Relaxed structures: P42/ncm AuI(001) on P21/c As2Se3(010)

9 cells of AuI(001) on 3 of As2Se3(010), with [100] along [001]; the film is strained by +0.0% and −4.9% in the plane and +2.5% along its normal. The learned potential PET-MAD placed the film on the substrate, for up to three pairs of terminations. DFT then relaxed up to 6 Å on each side of the interface, with the rest of the substrate held and the rest of the film rigid, and the same atoms of each slab alone.

The interface (60 As, 54 Au, 54 I and 90 Se atoms), relaxed in r2SCAN+rVV10:
258
Lattice="4.197 12.1222 0 -12.9189 0 0 0 0 60.48" pbc="T T F"
Se -6.299 10.37 7.863
Se -1.993 10.37 7.863
Se 2.314 10.37 7.863
Se -10.54 4.961 8.019
Se -6.233 4.961 8.019
Se -1.927 4.961 8.019
As -4.759 12.05 8.713
As -0.453 12.05 8.713
As 3.853 12.05 8.713
As -8.979 3.297 8.855
As -4.673 3.297 8.855
As -0.366 3.297 8.855
Se -8.281 7.639 8.912
Se -3.975 7.639 8.912
Se 0.331 7.639 8.912
Se -10.387 1.573 9.852
Se -6.081 1.573 9.852
Se -1.774 1.573 9.852
As -6.867 9.346 9.946
As -2.561 9.346 9.946
As 1.745 9.346 9.946
As -6.868 6.024 10.065
As -2.561 6.024 10.065
As 1.745 6.024 10.065
Se -8.441 11.004 10.771
Se -4.135 11.004 10.771
Se 0.171 11.004 10.771
Se -8.396 4.325 10.947
Se -4.09 4.325 10.947
Se 0.216 4.325 10.947
Se -8.796 7.921 12.847
Se -4.489 7.921 12.847
Se -0.183 7.921 12.847
Se -8.742 1.185 13.132
Se -4.435 1.185 13.132
Se -0.129 1.185 13.132
As -10.304 6.195 13.695
As -5.997 6.195 13.695
As -1.691 6.195 13.695
As -10.311 2.859 13.913
As -6.005 2.859 13.913
As -1.698 2.859 13.913
Se -6.807 10.65 13.96
Se -2.501 10.65 13.96
Se 1.805 10.65 13.96
Se -8.906 4.589 14.92
Se -4.599 4.589 14.92
Se -0.293 4.589 14.92
As -8.212 8.92 14.966
As -3.906 8.92 14.966
As 0.4 8.92 14.966
As -12.402 0.134 15.185
As -8.096 0.134 15.185
As -3.79 0.134 15.185
Se -6.643 7.246 15.747
Se -2.337 7.246 15.747
Se 1.97 7.246 15.747
Se -10.894 1.86 16.032
Se -6.588 1.86 16.032
Se -2.281 1.86 16.032
Se -6.441 10.262 17.838
Se -2.134 10.262 17.838
Se 2.172 10.262 17.838
Se -10.692 4.877 18.123
Se -6.385 4.877 18.123
Se -2.079 4.877 18.123
As -4.932 11.988 18.686
As -0.626 11.988 18.686
As 3.68 11.988 18.686
As -9.122 3.203 18.904
As -4.816 3.203 18.904
As -0.51 3.203 18.904
Se -8.429 7.533 18.951
Se -4.123 7.533 18.951
Se 0.184 7.533 18.951
Se -10.527 1.472 19.911
Se -6.221 1.472 19.911
Se -1.915 1.472 19.911
As -7.024 9.264 19.957
As -2.717 9.264 19.957
As 1.589 9.264 19.957
As -7.031 5.927 20.176
As -2.725 5.927 20.176
As 1.582 5.927 20.176
Se -8.593 10.938 20.738
Se -4.287 10.938 20.738
Se 0.02 10.938 20.738
Se -8.539 4.201 21.023
Se -4.233 4.201 21.023
Se 0.074 4.201 21.023
Se -8.796 7.921 22.829
Se -4.489 7.921 22.829
Se -0.183 7.921 22.829
Se -8.742 1.185 23.114
Se -4.435 1.185 23.114
Se -0.129 1.185 23.114
As -10.304 6.195 23.677
As -5.997 6.195 23.677
As -1.691 6.195 23.677
As -10.311 2.859 23.895
As -6.005 2.859 23.895
As -1.698 2.859 23.895
Se -6.807 10.65 23.942
Se -2.501 10.65 23.942
Se 1.805 10.65 23.942
Se -8.906 4.589 24.902
Se -4.599 4.589 24.902
Se -0.293 4.589 24.902
As -8.212 8.92 24.948
As -3.906 8.92 24.948
As 0.4 8.92 24.948
As -12.402 0.134 25.167
As -8.096 0.134 25.167
As -3.79 0.134 25.167
Se -6.643 7.246 25.729
Se -2.337 7.246 25.729
Se 1.97 7.246 25.729
Se -10.894 1.86 26.014
Se -6.588 1.86 26.014
Se -2.281 1.86 26.014
Se -6.252 10.246 27.946
Se -1.94 10.258 27.915
Se 2.404 10.269 27.973
Se -10.453 4.983 28.146
Se -6.154 5 28.13
Se -1.775 4.985 28.13
As -0.439 12.037 28.644
As -4.735 12.008 28.693
As 3.894 12.049 28.723
As -8.901 3.25 28.797
As -4.597 3.271 28.776
As -0.25 3.268 28.893
Se -8.22 7.588 29.141
Se -3.902 7.587 29.09
Se 0.429 7.6 29.132
Se -6.001 1.559 29.823
Se -10.3 1.536 29.851
Se -1.694 1.557 29.891
As -6.824 9.346 30.102
As -2.516 9.34 30.067
As 1.779 9.374 30.116
As -2.467 5.936 30.219
As -6.793 5.911 30.256
As 1.851 5.932 30.264
Se -8.35 11.107 30.82
Se -4.081 11.057 30.791
Se 0.19 11.107 30.753
Se -8.277 4.118 30.947
Se -3.963 4.165 30.912
Se 0.333 4.203 31.031
I -0.381 6.851 33.735
I -4.198 8.171 33.679
I -10.802 1.448 33.754
I -1.814 2.709 33.834
I -6.875 0.161 33.879
I -9.487 5.537 33.919
I -8.016 9.432 33.876
I -5.658 4.164 33.98
I 1.156 10.837 33.997
Au -10.191 0.099 35.942
Au 0.238 5.498 35.94
Au -3.593 6.858 35.917
Au -4.764 9.516 35.907
Au -1.12 1.431 36.04
Au -11.438 2.778 35.954
Au -2.37 4.13 35.987
Au -0.943 8.172 35.97
Au -8.596 10.847 36.049
Au -2.145 10.874 36.041
Au -7.583 1.449 36.077
Au -4.985 2.805 36.148
Au -8.84 4.15 36.086
Au -10.049 6.83 36.147
Au -7.398 8.169 36.113
Au -3.728 0.088 36.153
Au -6.226 5.505 36.165
Au 1.697 9.494 36.187
I 0.834 4.138 38.131
I -2.978 5.541 38.134
I -5.363 10.85 38.116
I -0.478 0.094 38.228
I -1.551 9.473 38.198
I -4.353 1.449 38.32
I -8.237 2.782 38.263
I -6.799 6.877 38.341
I 2.277 8.137 38.368
I -6.978 0.095 41.05
I -10.818 1.442 41.05
I -1.739 2.789 41.05
I -5.579 4.136 41.05
I -9.419 5.483 41.05
I -0.34 6.83 41.05
I -4.18 8.177 41.05
I -8.02 9.524 41.05
I 1.059 10.87 41.05
Au -12.13 0.778 43.243
Au -5.668 0.778 43.238
Au -9.508 2.125 43.238
Au -3.051 2.125 43.243
Au -6.891 3.472 43.243
Au -0.429 3.472 43.238
Au -10.731 4.819 43.243
Au -4.269 4.819 43.238
Au -8.109 6.165 43.238
Au -1.652 6.165 43.243
Au -5.492 7.512 43.243
Au 0.97 7.513 43.238
Au -9.332 8.859 43.243
Au -2.87 8.859 43.238
Au -6.71 10.206 43.238
Au -0.253 10.206 43.243
Au -4.093 11.553 43.243
Au 2.369 11.553 43.238
I -0.525 0.107 45.432
I -4.365 1.454 45.432
I -8.205 2.801 45.432
I 0.874 4.148 45.432
I -2.966 5.495 45.432
I -6.806 6.842 45.432
I 2.273 8.189 45.432
I -1.567 9.536 45.432
I -5.407 10.883 45.432
I -6.979 0.095 48.235
I -10.819 1.442 48.235
I -1.74 2.789 48.235
I -5.58 4.136 48.235
I -9.42 5.483 48.235
I -0.341 6.83 48.235
I -4.181 8.177 48.235
I -8.021 9.524 48.235
I 1.058 10.871 48.235
Au -10.208 0.097 50.437
Au -3.749 0.099 50.436
Au -7.589 1.446 50.436
Au -1.129 1.444 50.437
Au -11.428 2.793 50.436
Au -4.969 2.791 50.437
Au -8.809 4.138 50.437
Au -2.35 4.14 50.436
Au -6.19 5.487 50.436
Au 0.27 5.484 50.437
Au -10.03 6.834 50.436
Au -3.57 6.831 50.437
Au -7.41 8.178 50.437
Au -0.951 8.181 50.436
Au -4.79 9.528 50.436
Au 1.669 9.525 50.437
Au -8.631 10.874 50.436
Au -2.171 10.872 50.437
I -0.523 0.097 52.639
I -4.363 1.444 52.639
I -8.203 2.791 52.639
I 0.876 4.138 52.639
I -2.964 5.485 52.639
I -6.804 6.832 52.639
I 2.275 8.178 52.639
I -1.565 9.525 52.639
I -5.405 10.872 52.639

The strained slab of P42/ncm AuI(001) alone (54 Au and 54 I atoms), relaxed in r2SCAN+rVV10:
108
Lattice="4.197 12.1222 0 -12.9189 0 0 0 0 32" pbc="T T F"
I -6.99 0.098 6.624
I -10.83 1.445 6.624
I -1.751 2.792 6.624
I -5.591 4.139 6.624
I -9.431 5.486 6.624
I -0.352 6.833 6.624
I -4.192 8.18 6.624
I -8.032 9.527 6.624
I 1.047 10.874 6.624
Au -10.217 0.1 8.815
Au -3.757 0.098 8.815
Au -7.597 1.445 8.815
Au -1.138 1.447 8.815
Au -11.437 2.792 8.815
Au -4.978 2.794 8.815
Au -8.818 4.141 8.815
Au -2.358 4.139 8.815
Au -6.198 5.486 8.815
Au 0.261 5.488 8.815
Au -10.038 6.833 8.815
Au -3.579 6.835 8.815
Au -7.419 8.182 8.815
Au -0.959 8.18 8.815
Au -4.799 9.527 8.815
Au 1.66 9.529 8.815
Au -8.639 10.873 8.815
Au -2.18 10.876 8.815
I -0.527 0.1 11.002
I -4.367 1.447 11.002
I -8.207 2.794 11.002
I 0.871 4.141 11.002
I -2.968 5.487 11.002
I -6.808 6.834 11.002
I 2.271 8.181 11.002
I -1.569 9.528 11.002
I -5.409 10.875 11.002
I -6.977 0.107 13.79
I -10.817 1.454 13.79
I -1.738 2.801 13.79
I -5.578 4.148 13.79
I -9.418 5.495 13.79
I -0.339 6.842 13.79
I -4.179 8.189 13.79
I -8.019 9.536 13.79
I 1.06 10.883 13.79
Au -12.129 0.79 15.983
Au -5.667 0.79 15.978
Au -9.507 2.137 15.978
Au -3.05 2.137 15.983
Au -6.89 3.484 15.983
Au -0.428 3.484 15.978
Au -10.73 4.831 15.983
Au -4.268 4.831 15.978
Au -8.108 6.178 15.978
Au -1.651 6.178 15.983
Au -5.491 7.524 15.983
Au 0.971 7.525 15.978
Au -9.331 8.871 15.983
Au -2.869 8.871 15.978
Au -6.709 10.218 15.978
Au -0.252 10.218 15.983
Au -4.092 11.565 15.983
Au 2.37 11.565 15.978
I -0.524 0.12 18.172
I -4.364 1.466 18.172
I -8.204 2.813 18.172
I 0.875 4.16 18.172
I -2.965 5.507 18.172
I -6.805 6.854 18.172
I 2.274 8.201 18.172
I -1.566 9.548 18.172
I -5.406 10.895 18.172
I -6.978 0.107 20.975
I -10.818 1.454 20.975
I -1.739 2.801 20.975
I -5.579 4.148 20.975
I -9.419 5.495 20.975
I -0.34 6.842 20.975
I -4.18 8.189 20.975
I -8.02 9.536 20.975
I 1.059 10.883 20.975
Au -10.207 0.109 23.177
Au -3.748 0.111 23.177
Au -7.588 1.458 23.177
Au -1.128 1.456 23.177
Au -11.427 2.805 23.177
Au -4.968 2.803 23.177
Au -8.808 4.15 23.177
Au -2.349 4.152 23.177
Au -6.189 5.499 23.177
Au 0.271 5.497 23.177
Au -10.029 6.846 23.177
Au -3.569 6.843 23.177
Au -7.409 8.19 23.177
Au -0.95 8.193 23.177
Au -4.79 9.54 23.177
Au 1.67 9.537 23.177
Au -8.63 10.887 23.177
Au -2.17 10.884 23.177
I -0.522 0.109 25.379
I -4.362 1.456 25.379
I -8.202 2.803 25.379
I 0.877 4.15 25.379
I -2.963 5.497 25.379
I -6.803 6.844 25.379
I 2.276 8.191 25.379
I -1.564 9.537 25.379
I -5.404 10.884 25.379
